Relaxed surfaces of Si3ZnGeRu4 (Cmcm)

Miller indices refer to the conventional cell with roughly a = 4.2 Å, b = 26.5 Å, c = 4.2 Å. A slab's termination, or an adsorbate's site, needn't be the most stable one. Unless it was free, the lattice is the bulk crystal's, which may come from another functional.

A (010) slab with CO added as an adsorbate (CGe8ORu32Si24Zn8), relaxed in r2SCAN with the first 40 atoms held:
74
Lattice="0 8.3644 0 -8.3553 -4.1822 0 0 0 26.2133" pbc="T T F"
Ge -6.266 -3.137 5.948
Ge -6.266 1.046 5.948
Ge -2.089 1.046 5.948
Ge -2.089 5.228 5.948
Zn -4.178 -1.046 6.032
Zn -4.178 3.137 6.032
Zn 0 3.137 6.032
Zn 0 7.319 6.032
Ru -6.266 -1.046 7.575
Ru -2.089 -1.046 7.575
Ru -4.178 1.046 7.575
Ru 0 1.046 7.575
Ru -6.266 3.137 7.575
Ru -2.089 3.137 7.575
Ru -4.178 5.228 7.575
Ru 0 5.228 7.575
Si -6.266 -3.137 8.936
Si -4.178 -1.046 8.896
Si -6.266 1.046 8.936
Si -2.089 1.046 8.936
Si -4.178 3.137 8.896
Si 0 3.137 8.896
Si -2.089 5.228 8.936
Si 0 7.319 8.896
Ru -6.266 -1.046 10.427
Ru -2.089 -1.046 10.427
Ru -4.178 1.046 10.427
Ru 0 1.046 10.427
Ru -6.266 3.137 10.427
Ru -2.089 3.137 10.427
Ru -4.178 5.228 10.427
Ru 0 5.228 10.427
Si -4.178 -1.046 11.844
Si -4.178 3.137 11.844
Si 0 3.137 11.844
Si 0 7.319 11.844
Si -6.266 -3.137 11.869
Si -6.266 1.046 11.869
Si -2.089 1.046 11.869
Si -2.089 5.228 11.869
Ru -6.267 -1.044 13.277
Ru -2.089 -1.045 13.278
Ru -4.177 1.046 13.283
Ru -0.002 1.046 13.282
Ru -6.267 3.136 13.277
Ru -2.089 3.137 13.278
Ru -4.176 5.228 13.282
Ru -0.001 5.228 13.283
Si -6.267 -3.136 14.823
Si -4.177 -1.043 14.783
Si -6.267 1.046 14.824
Si -2.081 1.046 14.819
Si -4.177 3.135 14.783
Si -0.002 3.139 14.783
Si -2.097 5.228 14.819
Si -0.001 7.317 14.783
Ru -8.342 -3.136 16.135
Ru -6.267 -1.058 16.123
Ru -2.089 -1.045 16.124
Ru -4.177 1.046 16.133
Ru -2.09 3.137 16.124
Ru -6.267 3.151 16.123
Ru -4.192 5.229 16.135
Ru -0.002 5.228 16.133
Zn -6.267 1.046 17.661
Zn -2.084 1.047 17.67
Zn -2.095 5.229 17.67
Zn -6.267 -3.134 17.772
Ge -8.353 -1.047 17.77
Ge -4.181 -1.047 17.77
Ge -8.352 3.14 17.77
Ge -4.182 3.14 17.769
C -6.274 5.219 19.806
O -6.28 5.213 20.936
